Relaxed structures from a DFT study of these cases:
- tricarbonyl(2,3-dimethylbutadiene)ruthenium adsorbed on a full inhibitor layer of butanethiol (bound by BuSH → C4H9S* + ½ H2; 6.1 per nm²) on bare Cu(111)
- the reaction Ru(dmbd)(CO)3 → Ru(dmbd)(CO)2* + CO* (Ru(dmbd)(CO)3 = tricarbonyl(2,3-dimethylbutadiene)ruthenium) at a full inhibitor layer of butanethiol (bound by BuSH → C4H9S* + ½ H2; 6.1 per nm²) on bare Cu(111)
- the reaction [C4H9S]* + Ru(dmbd)(CO)3 → [C4H9S]Ru(dmbd)(CO)2* + CO (Ru(dmbd)(CO)3 = tricarbonyl(2,3-dimethylbutadiene)ruthenium) at a full inhibitor layer of butanethiol (bound by BuSH → C4H9S* + ½ H2; 6.1 per nm²) on bare Cu(111)
- tricarbonyl(2,3-dimethylbutadiene)ruthenium adsorbed on a full inhibitor layer of butanethiol (bound by BuSH → C4H9S* + ½ H2; 6.1 per nm²), less one molecule per cell, on bare Cu(111)
- the reaction Ru(dmbd)(CO)3 → Ru(dmbd)(CO)2* + CO* (Ru(dmbd)(CO)3 = tricarbonyl(2,3-dimethylbutadiene)ruthenium) at a full inhibitor layer of butanethiol (bound by BuSH → C4H9S* + ½ H2; 6.1 per nm²), less one molecule per cell, on bare Cu(111)
- the reaction [C4H9S]* + Ru(dmbd)(CO)3 → [C4H9S]Ru(dmbd)(CO)2* + CO (Ru(dmbd)(CO)3 = tricarbonyl(2,3-dimethylbutadiene)ruthenium) at a full inhibitor layer of butanethiol (bound by BuSH → C4H9S* + ½ H2; 6.1 per nm²), less one molecule per cell, on bare Cu(111)

They can include metastable forms and reference structures, such as a clean host or a free molecule. Learned potentials proposed many of the starting structures, and made any amorphous part.

A slab (C45Cu108H91O3RuS9), relaxed in r2SCAN+rVV10 with the first 54 atoms held:
257
Lattice="13.0813 0 0 -6.5407 11.3288 0 0 0 32.5" pbc="T T F"
Cu 2.907 0 6
Cu 7.267 0 6
Cu 11.628 0 6
Cu 0.727 1.259 6
Cu 5.087 1.259 6
Cu 9.448 1.259 6
Cu -1.454 2.518 6
Cu 2.907 2.518 6
Cu 7.267 2.518 6
Cu 0.727 3.776 6
Cu 5.087 3.776 6
Cu 9.448 3.776 6
Cu -1.454 5.035 6
Cu 2.907 5.035 6
Cu 7.267 5.035 6
Cu -3.634 6.294 6
Cu 0.727 6.294 6
Cu 5.087 6.294 6
Cu -1.454 7.553 6
Cu 2.907 7.553 6
Cu 7.267 7.553 6
Cu -3.634 8.811 6
Cu 0.727 8.811 6
Cu 5.087 8.811 6
Cu -5.814 10.07 6
Cu -1.453 10.07 6
Cu 2.907 10.07 6
Cu 1.454 0 8.056
Cu 5.814 0 8.056
Cu 10.174 0 8.056
Cu -0.727 1.259 8.056
Cu 3.634 1.259 8.056
Cu 7.994 1.259 8.056
Cu 1.454 2.518 8.056
Cu 5.814 2.518 8.056
Cu 10.174 2.518 8.056
Cu -0.727 3.776 8.056
Cu 3.634 3.776 8.056
Cu 7.994 3.776 8.056
Cu -2.907 5.035 8.056
Cu 1.454 5.035 8.056
Cu 5.814 5.035 8.056
Cu -0.727 6.294 8.056
Cu 3.634 6.294 8.056
Cu 7.994 6.294 8.056
Cu -2.907 7.553 8.056
Cu 1.454 7.553 8.056
Cu 5.814 7.553 8.056
Cu -5.087 8.811 8.056
Cu -0.727 8.811 8.056
Cu 3.634 8.811 8.056
Cu -2.907 10.07 8.056
Cu 1.454 10.07 8.056
Cu 5.814 10.07 8.056
Cu 2.166 1.249 10.133
Cu 6.526 1.249 10.132
Cu 10.887 1.25 10.132
Cu -0.004 2.517 10.093
Cu 4.356 2.516 10.093
Cu 8.717 2.517 10.092
Cu 2.178 3.757 10.095
Cu 6.538 3.758 10.095
Cu 10.899 3.757 10.094
Cu -0.015 5.025 10.134
Cu 4.345 5.026 10.133
Cu 8.706 5.026 10.133
Cu -2.185 6.293 10.093
Cu 2.176 6.292 10.093
Cu 6.536 6.293 10.093
Cu -0.002 7.533 10.095
Cu 4.358 7.534 10.095
Cu 8.718 7.534 10.095
Cu -2.195 8.802 10.134
Cu 2.165 8.802 10.133
Cu 6.525 8.802 10.134
Cu -4.365 10.069 10.094
Cu -0.005 10.068 10.093
Cu 4.356 10.069 10.093
Cu -2.182 11.309 10.095
Cu 2.178 11.309 10.093
Cu 6.539 11.31 10.094
Cu 0.734 1.254 12.145
Cu 5.094 1.254 12.145
Cu 9.453 1.253 12.143
Cu -1.446 2.558 12.146
Cu 2.916 2.558 12.147
Cu 7.275 2.559 12.145
Cu 0.734 3.723 12.146
Cu 5.095 3.723 12.145
Cu 9.455 3.722 12.144
Cu -1.449 5.03 12.146
Cu 2.912 5.029 12.148
Cu 7.272 5.03 12.147
Cu -3.627 6.336 12.146
Cu 0.734 6.334 12.147
Cu 5.094 6.335 12.147
Cu -1.446 7.499 12.145
Cu 2.914 7.498 12.145
Cu 7.273 7.499 12.144
Cu -3.629 8.806 12.148
Cu 0.732 8.805 12.147
Cu 5.091 8.806 12.149
Cu -5.807 10.112 12.146
Cu -1.445 10.111 12.148
Cu 2.914 10.111 12.146
Cu -3.625 11.275 12.145
Cu 0.734 11.275 12.143
Cu 5.094 11.275 12.143
S 3.577 1.25 13.917
S 7.932 1.251 13.912
S 12.301 1.25 13.913
S 1.393 5.027 13.917
S 5.751 5.027 13.918
S 10.108 5.027 13.914
S -0.789 8.804 13.916
S 3.565 8.803 13.917
S 7.928 8.802 13.915
H 5.381 0.367 15.244
H 9.735 0.369 15.241
H 9.733 2.139 15.238
H -1.177 4.137 15.248
H 1.018 0.374 15.254
C 9.101 1.254 15.346
H 1.007 2.145 15.253
H 5.368 2.138 15.256
H 3.177 4.13 15.263
H 7.544 4.144 15.26
H -1.18 5.907 15.256
H 3.19 5.9 15.259
H 7.544 5.915 15.256
H -3.371 7.904 15.263
H 1.003 7.929 15.265
H 5.357 7.919 15.261
H -3.356 9.674 15.258
H 0.993 9.699 15.263
H 5.354 9.69 15.262
C 4.741 1.247 15.355
C 0.379 1.256 15.356
C -1.812 5.021 15.355
C 2.55 5.02 15.363
C 6.91 5.03 15.361
C -3.998 8.795 15.361
C 0.364 8.81 15.364
C 4.722 8.803 15.362
C 8.321 1.253 16.646
H 3.31 0.348 16.678
H 7.661 0.378 16.673
H 12.018 0.37 16.675
C 3.96 1.232 16.655
C -0.411 1.252 16.65
H -1.081 2.12 16.668
H 3.288 2.098 16.687
H 7.66 2.128 16.675
H 9.82 4.14 16.669
H 1.089 4.162 16.68
H 5.462 4.157 16.683
C -2.599 5.014 16.651
C 1.76 5.029 16.657
C 6.123 5.032 16.657
H -3.259 5.889 16.681
H 1.109 5.911 16.68
H 5.463 5.907 16.68
H -1.083 7.927 16.682
H 3.276 7.921 16.681
H 7.619 7.939 16.676
C -4.791 8.806 16.654
C -0.429 8.807 16.658
C 3.931 8.8 16.657
H -5.441 9.689 16.674
H -1.095 9.678 16.679
H 3.265 9.671 16.678
H 5.544 0.381 17.84
H 9.889 0.381 17.833
H 9.882 2.127 17.844
H -1.039 4.134 17.844
H 1.149 0.4 17.867
C 4.862 1.238 17.885
C 0.478 1.267 17.89
C 9.224 1.251 17.875
H 1.131 2.146 17.858
H 5.502 2.127 17.863
H 3.303 4.137 17.865
H 7.682 4.161 17.86
C -1.704 5.004 17.886
C 2.653 5.019 17.894
C 7.02 5.034 17.891
H -1.045 5.88 17.864
H 3.326 5.884 17.862
H 7.681 5.908 17.859
H -3.258 7.91 17.873
H 1.138 7.95 17.86
H 5.489 7.937 17.866
C -3.901 8.797 17.893
C 0.465 8.814 17.895
C 4.824 8.808 17.894
H -3.222 9.656 17.859
H 1.115 9.697 17.869
H 5.482 9.684 17.86
H 3.457 0.298 19.246
H 7.798 0.354 19.244
C 4.075 1.198 19.188
C 8.44 1.237 19.179
C -0.322 1.266 19.186
H -0.977 2.14 19.244
H 9.944 4.103 19.244
C -2.495 4.986 19.187
C 1.86 5.032 19.194
C 6.231 5.034 19.194
H -0.968 7.907 19.25
C -4.7 8.824 19.19
C -0.329 8.793 19.194
C 4.031 8.809 19.195
H 12.122 0.379 19.254
H 3.402 2.057 19.272
H 7.793 2.115 19.262
H 1.206 4.158 19.266
H 5.589 4.151 19.265
H -3.139 5.866 19.27
H 1.224 5.92 19.26
H 5.585 5.913 19.264
H 3.392 7.924 19.267
H 7.718 7.957 19.263
H -5.323 9.721 19.253
H -0.979 9.67 19.277
H 3.381 9.687 19.261
H 9.102 1.227 20.048
H 4.738 1.206 20.056
H 0.332 1.275 20.059
H -1.835 4.98 20.057
H 2.52 5.028 20.065
H 6.895 5.035 20.062
H -4.042 8.814 20.061
H 0.331 8.785 20.065
H 4.693 8.817 20.064
O 2.151 0.102 21.743
O -2.214 7.381 21.691
O 6.854 0.011 21.834
C -2.184 8.401 22.212
C -3.516 10.883 22.243
C -0.604 10.843 22.306
Ru -2.093 10.035 23.198
H 3.79 1.077 24.727
H -0.477 8.133 24.665
C -0.952 9.094 24.829
C 4.323 0.143 24.862
H -2.524 6.942 24.948
H 1.665 0.044 25.02
H -4.084 7.76 25.08
H -5.072 9.619 25.096
C -2.35 9.064 25.168
C -3.02 10.322 25.185
H 5.309 0.258 25.296
H -0.301 9.837 25.273
C -3.053 7.765 25.429
C -4.486 10.459 25.467
H -3.061 7.563 26.505
H -4.646 10.529 26.547

A slab (C45Cu108H91O3RuS9), relaxed in r2SCAN+rVV10 with the first 54 atoms held:
257
Lattice="13.0813 0 0 -6.5407 11.3288 0 0 0 32.5" pbc="T T F"
Cu 2.907 0 6
Cu 7.267 0 6
Cu 11.628 0 6
Cu 0.727 1.259 6
Cu 5.087 1.259 6
Cu 9.448 1.259 6
Cu -1.454 2.518 6
Cu 2.907 2.518 6
Cu 7.267 2.518 6
Cu 0.727 3.776 6
Cu 5.087 3.776 6
Cu 9.448 3.776 6
Cu -1.454 5.035 6
Cu 2.907 5.035 6
Cu 7.267 5.035 6
Cu -3.634 6.294 6
Cu 0.727 6.294 6
Cu 5.087 6.294 6
Cu -1.454 7.553 6
Cu 2.907 7.553 6
Cu 7.267 7.553 6
Cu -3.634 8.811 6
Cu 0.727 8.811 6
Cu 5.087 8.811 6
Cu -5.814 10.07 6
Cu -1.453 10.07 6
Cu 2.907 10.07 6
Cu 1.454 0 8.056
Cu 5.814 0 8.056
Cu 10.174 0 8.056
Cu -0.727 1.259 8.056
Cu 3.634 1.259 8.056
Cu 7.994 1.259 8.056
Cu 1.454 2.518 8.056
Cu 5.814 2.518 8.056
Cu 10.174 2.518 8.056
Cu -0.727 3.776 8.056
Cu 3.634 3.776 8.056
Cu 7.994 3.776 8.056
Cu -2.907 5.035 8.056
Cu 1.454 5.035 8.056
Cu 5.814 5.035 8.056
Cu -0.727 6.294 8.056
Cu 3.634 6.294 8.056
Cu 7.994 6.294 8.056
Cu -2.907 7.553 8.056
Cu 1.454 7.553 8.056
Cu 5.814 7.553 8.056
Cu -5.087 8.811 8.056
Cu -0.727 8.811 8.056
Cu 3.634 8.811 8.056
Cu -2.907 10.07 8.056
Cu 1.454 10.07 8.056
Cu 5.814 10.07 8.056
Cu 2.165 1.251 10.134
Cu 6.525 1.251 10.134
Cu 10.886 1.251 10.134
Cu -0.005 2.518 10.093
Cu 4.356 2.518 10.094
Cu 8.716 2.517 10.093
Cu 2.178 3.759 10.095
Cu 6.538 3.759 10.095
Cu 10.898 3.759 10.094
Cu -0.015 5.027 10.134
Cu 4.346 5.027 10.134
Cu 8.705 5.027 10.133
Cu -2.185 6.294 10.092
Cu 2.176 6.294 10.094
Cu 6.536 6.294 10.094
Cu -0.002 7.534 10.094
Cu 4.358 7.535 10.095
Cu 8.719 7.535 10.094
Cu -2.195 8.803 10.133
Cu 2.166 8.803 10.133
Cu 6.527 8.804 10.133
Cu -4.365 10.071 10.093
Cu -0.004 10.07 10.091
Cu 4.356 10.07 10.092
Cu -2.183 11.312 10.095
Cu 2.178 11.311 10.095
Cu 6.538 11.311 10.095
Cu 0.732 1.256 12.147
Cu 9.451 1.254 12.148
Cu -1.447 2.561 12.145
Cu 2.914 2.562 12.147
Cu 7.274 2.562 12.146
Cu 0.733 3.726 12.146
Cu 5.094 3.725 12.146
Cu 9.454 3.724 12.144
Cu -1.449 5.031 12.145
Cu 2.913 5.032 12.148
Cu 7.272 5.032 12.148
Cu -3.626 6.337 12.145
Cu 0.735 6.336 12.147
Cu 5.096 6.337 12.148
Cu -1.446 7.5 12.144
Cu 2.914 7.502 12.146
Cu 7.276 7.502 12.145
Cu -3.628 8.808 12.146
Cu 0.732 8.807 12.143
Cu 5.095 8.807 12.145
Cu -5.805 10.113 12.147
Cu -1.446 10.113 12.145
Cu 2.914 10.111 12.147
Cu -3.626 11.277 12.146
Cu 0.734 11.275 12.143
Cu 5.093 11.275 12.143
Cu 5.091 1.255 12.15
S 3.563 1.253 13.918
S 7.921 1.255 13.914
S 12.29 1.253 13.911
S 1.397 5.031 13.919
S 5.752 5.03 13.92
S 10.11 5.028 13.914
S -0.789 8.804 13.913
S 3.588 8.803 13.916
S 7.934 8.808 13.918
H -1.179 4.135 15.25
H -1.168 5.905 15.245
H 1.019 7.912 15.23
H -3.339 9.699 15.234
H 1.018 9.682 15.238
H 1 0.384 15.266
H 5.348 0.364 15.267
H 9.717 0.393 15.266
H 5.346 2.134 15.273
H 0.976 2.155 15.271
H 9.699 2.163 15.257
H 3.188 4.152 15.268
H 7.556 4.158 15.255
H 3.19 5.922 15.255
H 7.537 5.929 15.26
H -3.35 7.929 15.256
H 5.368 7.901 15.263
C 0.386 8.796 15.342
H 5.393 9.672 15.251
C 4.712 1.248 15.369
C 0.354 1.26 15.365
C 9.074 1.271 15.361
C -1.807 5.024 15.351
C 2.556 5.039 15.363
C 6.914 5.036 15.361
C -3.977 8.819 15.352
C 4.747 8.796 15.36
C -0.452 1.248 16.649
C -2.592 5.032 16.649
C -0.391 8.791 16.644
H 3.254 0.369 16.677
H 7.627 0.387 16.676
H 11.994 0.353 16.671
C 3.919 1.242 16.662
C 8.279 1.269 16.653
H -1.14 2.102 16.653
H 3.262 2.119 16.692
H 7.609 2.137 16.67
H 5.485 4.139 16.689
H 1.103 4.177 16.687
H 9.818 4.165 16.673
C 1.766 5.049 16.659
C 6.13 5.025 16.66
H -3.242 5.915 16.676
H 1.109 5.927 16.675
H 5.455 5.889 16.686
H -1.046 7.912 16.674
H 3.282 7.955 16.682
H 7.657 7.975 16.695
C -4.753 8.841 16.656
C 3.958 8.817 16.655
H -5.401 9.725 16.68
H -1.056 9.662 16.673
H 3.314 9.704 16.672
H -1.044 4.135 17.848
H -1.019 5.882 17.849
H 1.177 7.925 17.84
H -3.191 7.959 17.847
H -3.173 9.706 17.834
H 1.176 9.671 17.829
H 1.107 0.437 17.897
H 5.481 0.359 17.851
H 9.844 0.42 17.862
C 4.813 1.227 17.898
C 0.419 1.29 17.9
C 9.169 1.282 17.891
H 5.468 2.105 17.881
H 1.056 2.182 17.868
H 9.817 2.165 17.86
H 3.319 4.179 17.871
H 7.707 4.181 17.857
C -1.693 5.018 17.881
C 7.031 5.043 17.892
C 2.66 5.054 17.896
H 3.324 5.926 17.86
H 7.678 5.928 17.854
H 5.49 7.92 17.877
C -3.842 8.84 17.88
C 0.516 8.798 17.87
C 4.848 8.809 17.895
H 5.529 9.667 17.859
C 4.023 1.198 19.2
C -0.401 1.288 19.184
C 8.375 1.272 19.19
H -1.089 2.138 19.211
C -2.482 5.028 19.184
C 6.248 5.033 19.198
C 1.866 5.064 19.196
C -0.265 8.808 19.177
C 4.047 8.84 19.19
C -4.62 8.856 19.189
H -0.906 9.693 19.242
H 3.417 9.733 19.241
H 3.394 0.305 19.264
H 7.741 0.383 19.257
H 12.077 0.378 19.263
H 3.36 2.064 19.283
H 7.719 2.145 19.259
H 5.615 4.143 19.27
H 1.22 4.185 19.271
H 9.945 4.155 19.257
H -3.117 5.917 19.252
H 1.224 5.948 19.258
H 5.595 5.907 19.276
H -0.913 7.929 19.257
H 3.387 7.971 19.266
H 7.82 7.974 19.279
H -5.266 9.737 19.258
H 0.402 8.813 20.042
H 4.684 1.202 20.07
H 0.238 1.344 20.066
H 9.034 1.279 20.061
H -1.818 5.022 20.051
H 6.914 5.042 20.064
H 2.527 5.069 20.066
H 4.701 8.838 20.064
H -3.953 8.871 20.055
H -2.556 7.351 21.376
H -1.837 9.305 21.463
O 6.489 7.642 21.733
O 1.86 0.458 21.823
H 9.502 6.147 22.165
C -2.755 6.844 22.318
C 7.183 8.276 22.39
C -1.593 9.654 22.465
H -1.625 10.744 22.466
C -4.743 10.831 22.454
H -1.869 6.25 22.568
H -0.562 9.355 22.678
C -3.056 7.786 23.444
C -2.504 9.099 23.518
Ru -4.714 9.251 23.526
H 8.579 6.487 24.364
C -3.968 7.421 24.496
C -2.921 9.902 24.634
H -2.626 10.945 24.614
C 7.108 9.756 24.876
H -3.725 7.646 25.527
H -2.963 9.475 25.628
O 6.395 10.048 25.722

A slab (C36Cu108H81S9), relaxed in r2SCAN+rVV10 with the first 54 atoms held:
234
Lattice="13.0813 0 0 -6.5407 11.3288 0 0 0 27.5" pbc="T T F"
Cu 2.907 0 6
Cu 7.267 0 6
Cu 11.628 0 6
Cu 0.727 1.259 6
Cu 5.087 1.259 6
Cu 9.448 1.259 6
Cu -1.454 2.518 6
Cu 2.907 2.518 6
Cu 7.267 2.518 6
Cu 0.727 3.776 6
Cu 5.087 3.776 6
Cu 9.448 3.776 6
Cu -1.454 5.035 6
Cu 2.907 5.035 6
Cu 7.267 5.035 6
Cu -3.634 6.294 6
Cu 0.727 6.294 6
Cu 5.087 6.294 6
Cu -1.454 7.553 6
Cu 2.907 7.553 6
Cu 7.267 7.553 6
Cu -3.634 8.811 6
Cu 0.727 8.811 6
Cu 5.087 8.811 6
Cu -5.814 10.07 6
Cu -1.453 10.07 6
Cu 2.907 10.07 6
Cu 1.454 0 8.055
Cu 5.814 0 8.055
Cu 10.174 0 8.055
Cu -0.727 1.259 8.055
Cu 3.634 1.259 8.055
Cu 7.994 1.259 8.055
Cu 1.454 2.518 8.055
Cu 5.814 2.518 8.055
Cu 10.174 2.518 8.055
Cu -0.727 3.776 8.055
Cu 3.634 3.776 8.055
Cu 7.994 3.776 8.055
Cu -2.907 5.035 8.055
Cu 1.454 5.035 8.055
Cu 5.814 5.035 8.055
Cu -0.727 6.294 8.055
Cu 3.634 6.294 8.055
Cu 7.994 6.294 8.055
Cu -2.907 7.553 8.055
Cu 1.454 7.553 8.055
Cu 5.814 7.553 8.055
Cu -5.087 8.811 8.055
Cu -0.727 8.811 8.055
Cu 3.634 8.811 8.055
Cu -2.907 10.07 8.055
Cu 1.454 10.07 8.055
Cu 5.814 10.07 8.055
Cu 2.166 1.248 10.133
Cu 6.526 1.249 10.134
Cu 10.887 1.248 10.133
Cu -0.004 2.515 10.093
Cu 4.356 2.515 10.093
Cu 8.717 2.516 10.094
Cu 2.178 3.756 10.095
Cu 6.539 3.756 10.095
Cu 10.899 3.756 10.095
Cu -0.014 5.025 10.133
Cu 4.346 5.025 10.133
Cu 8.707 5.025 10.133
Cu -2.184 6.292 10.093
Cu 2.176 6.292 10.093
Cu 6.536 6.292 10.093
Cu -0.002 7.533 10.095
Cu 4.359 7.533 10.095
Cu 8.719 7.532 10.095
Cu -2.194 8.801 10.134
Cu 2.166 8.801 10.133
Cu 6.526 8.801 10.134
Cu -4.365 10.068 10.093
Cu -0.004 10.068 10.093
Cu 4.356 10.068 10.093
Cu -2.182 11.309 10.095
Cu 2.178 11.309 10.094
Cu 6.539 11.309 10.095
Cu 0.732 1.252 12.147
Cu 5.092 1.252 12.146
Cu 9.453 1.252 12.146
Cu -1.446 2.557 12.148
Cu 2.915 2.558 12.147
Cu 7.275 2.557 12.149
Cu 0.734 3.721 12.144
Cu 5.095 3.721 12.144
Cu 9.455 3.722 12.146
Cu -1.447 5.028 12.146
Cu 2.912 5.028 12.147
Cu 7.273 5.028 12.146
Cu -3.625 6.333 12.148
Cu 0.735 6.334 12.147
Cu 5.095 6.333 12.148
Cu -1.446 7.498 12.146
Cu 2.914 7.498 12.145
Cu 7.275 7.497 12.145
Cu -3.628 8.804 12.146
Cu 0.733 8.805 12.146
Cu 5.092 8.804 12.148
Cu -5.806 10.11 12.147
Cu -1.445 10.109 12.148
Cu 2.915 10.111 12.145
Cu -3.626 11.273 12.144
Cu 0.734 11.274 12.144
Cu 5.094 11.273 12.144
S 3.568 1.247 13.915
S 7.934 1.249 13.916
S 12.293 1.248 13.916
S 1.391 5.026 13.916
S 5.754 5.024 13.916
S 10.118 5.024 13.917
S -0.783 8.8 13.917
S 3.568 8.803 13.917
S 7.934 8.802 13.916
H 7.557 4.147 15.25
H 3.188 5.914 15.25
H -3.346 9.679 15.249
H 1.015 0.379 15.254
H 5.362 0.356 15.252
H 9.734 0.377 15.258
H 0.991 2.15 15.262
H 5.363 2.127 15.255
H 9.72 2.148 15.254
H -1.175 4.128 15.257
H 3.186 4.144 15.257
H -1.165 5.898 15.257
H 7.542 5.917 15.256
H -3.36 7.909 15.258
H 1.01 7.914 15.256
H 5.353 7.898 15.255
H 1.007 9.685 15.26
H 5.376 9.668 15.251
C 4.729 1.242 15.357
C 0.37 1.255 15.359
C 9.094 1.258 15.358
C -1.803 5.017 15.359
C 2.554 5.03 15.357
C 6.916 5.026 15.357
C -3.986 8.8 15.357
C 0.375 8.798 15.36
C 4.731 8.791 15.357
H 12.019 0.35 16.678
H 3.28 0.365 16.674
H 7.651 0.374 16.679
C -0.421 1.239 16.654
C 3.941 1.239 16.653
C 8.305 1.254 16.654
H -1.101 2.099 16.675
H 3.281 2.114 16.679
H 7.637 2.124 16.676
H 5.482 4.132 16.679
H 1.104 4.163 16.681
H 9.824 4.151 16.68
C -2.59 5.021 16.656
C 1.767 5.036 16.654
C 6.131 5.016 16.654
H -3.244 5.901 16.682
H 1.109 5.913 16.676
H 5.459 5.882 16.68
H -1.069 7.917 16.682
H 3.27 7.941 16.68
H 7.639 7.945 16.684
C -4.771 8.812 16.655
C -0.412 8.795 16.657
C 3.946 8.805 16.655
H -5.421 9.695 16.679
H -1.075 9.668 16.681
H 3.3 9.691 16.679
H 1.155 0.405 17.86
H 5.498 0.362 17.854
H 9.869 0.397 17.86
C 4.837 1.235 17.888
C 0.472 1.261 17.89
C 9.199 1.264 17.89
H 5.498 2.108 17.86
H 9.852 2.143 17.859
H 1.112 2.151 17.859
H -1.041 4.131 17.858
H 3.324 4.162 17.858
H 7.7 4.162 17.856
C -1.693 5.012 17.89
C 2.664 5.037 17.888
C 7.029 5.027 17.888
H -1.022 5.878 17.857
H 3.328 5.909 17.854
H 7.68 5.908 17.854
H -3.219 7.924 17.854
H 1.149 7.928 17.859
H 5.488 7.904 17.856
C -3.871 8.804 17.887
C 0.485 8.799 17.891
C 4.843 8.79 17.888
H -3.2 9.67 17.852
H 1.144 9.674 17.858
H 5.521 9.651 17.854
C -0.32 1.243 19.191
C 4.045 1.23 19.189
C 8.406 1.257 19.19
C -2.483 5.022 19.193
C 1.874 5.042 19.19
C 6.239 5.019 19.19
C -4.657 8.814 19.192
C -0.304 8.798 19.193
C 4.054 8.806 19.191
H 3.404 0.346 19.258
H 12.139 0.345 19.26
H 7.769 0.37 19.259
H -0.987 2.107 19.26
H 3.396 2.108 19.257
H 7.753 2.132 19.258
H 5.606 4.13 19.261
H 9.946 4.148 19.266
H 1.226 4.164 19.262
H -3.119 5.91 19.261
H 1.233 5.926 19.258
H 5.585 5.892 19.26
H -0.946 7.915 19.264
H 3.394 7.937 19.263
H 7.772 7.939 19.265
H -5.293 9.701 19.262
H -0.951 9.677 19.263
H 3.425 9.699 19.26
H 4.705 1.233 20.059
H 0.34 1.259 20.061
H 9.065 1.264 20.061
H -1.82 5.018 20.061
H 2.536 5.041 20.059
H 6.902 5.028 20.059
H -3.993 8.81 20.059
H 0.358 8.8 20.062
H 4.717 8.797 20.059
